Relaxed point defects in HfTiPd6 (P63/mmc)

Each is one defect in a periodic cell, named by the atoms that it adds and removes. Nearby atoms may have rearranged, and its site needn't be the most stable one. Unless it was free, the lattice is the bulk crystal's, which may come from another functional.

One interstitial Ne atom (Hf8NePd48Ti8), relaxed in r2SCAN with the lattice free:
65
Lattice="0 0.0371 -9.2005 -5.5807 -9.7239 0.0391 -11.1615 0 0" pbc="T T T"
Hf -13.937 -4.872 -9.163
Pd -11.16 -4.864 -9.171
Hf -8.383 -4.872 -9.163
Hf -5.579 0.018 -9.185
Pd -7.046 -2.38 -9.062
Pd -4.112 -2.38 -9.062
Pd -5.579 -5.204 -8.729
Ti -8.386 -1.582 -6.997
Ti -2.772 -1.582 -6.997
Pd -15.328 -8.912 -6.873
Pd -12.581 -8.879 -6.874
Pd -9.739 -8.879 -6.874
Pd -6.992 -8.912 -6.873
Pd -13.959 -6.499 -6.884
Ti -11.16 -6.458 -6.899
Pd -8.36 -6.499 -6.884
Pd -12.532 -4.035 -6.888
Pd -9.787 -4.035 -6.888
Pd -11.16 -1.645 -6.917
Pd -5.579 -1.609 -6.89
Pd -6.982 -4.009 -6.832
Pd -4.176 -4.009 -6.832
Ti -5.579 -6.562 -6.737
Pd -7.094 -2.371 -4.718
Pd -4.064 -2.371 -4.718
Pd -13.968 -9.686 -4.563
Pd -8.351 -9.686 -4.563
Hf -11.16 -9.64 -4.608
Pd -15.354 -7.297 -4.601
Pd -12.557 -7.273 -4.579
Pd -9.763 -7.273 -4.579
Pd -6.965 -7.297 -4.601
Hf -13.937 -4.877 -4.565
Pd -11.16 -4.859 -4.593
Hf -8.382 -4.877 -4.565
Pd -12.532 -2.428 -4.606
Pd -9.788 -2.428 -4.606
Hf -11.16 -0.017 -4.613
Pd -5.579 -4.832 -4.514
Ti -5.579 -2.662 -2.912
Ti -13.964 -8.067 -2.27
Pd -11.16 -8.074 -2.28
Ti -8.355 -8.067 -2.27
Pd -5.579 -8.14 -2.294
Pd -7.033 -5.847 -2.281
Pd -4.125 -5.847 -2.281
Pd -12.516 -5.677 -2.273
Pd -9.804 -5.677 -2.273
Ti -11.16 -3.239 -2.329
Pd -8.348 -3.237 -2.298
Pd -2.81 -3.237 -2.298
Pd -9.745 -0.849 -2.309
Pd -7.018 -0.78 -2.286
Pd -4.14 -0.78 -2.286
Pd -1.413 -0.849 -2.309
Ne -5.579 -3.942 -1.39
Pd -15.308 -7.416 -0.006
Pd -7.011 -7.416 -0.006
Pd -12.548 -7.322 0.025
Pd -9.772 -7.322 0.025
Pd -12.539 -2.483 -0.025
Pd -9.78 -2.483 -0.025
Hf -11.16 -0.057 -0.015
Pd -8.377 -0.034 -0.009
Pd -2.781 -0.034 -0.009
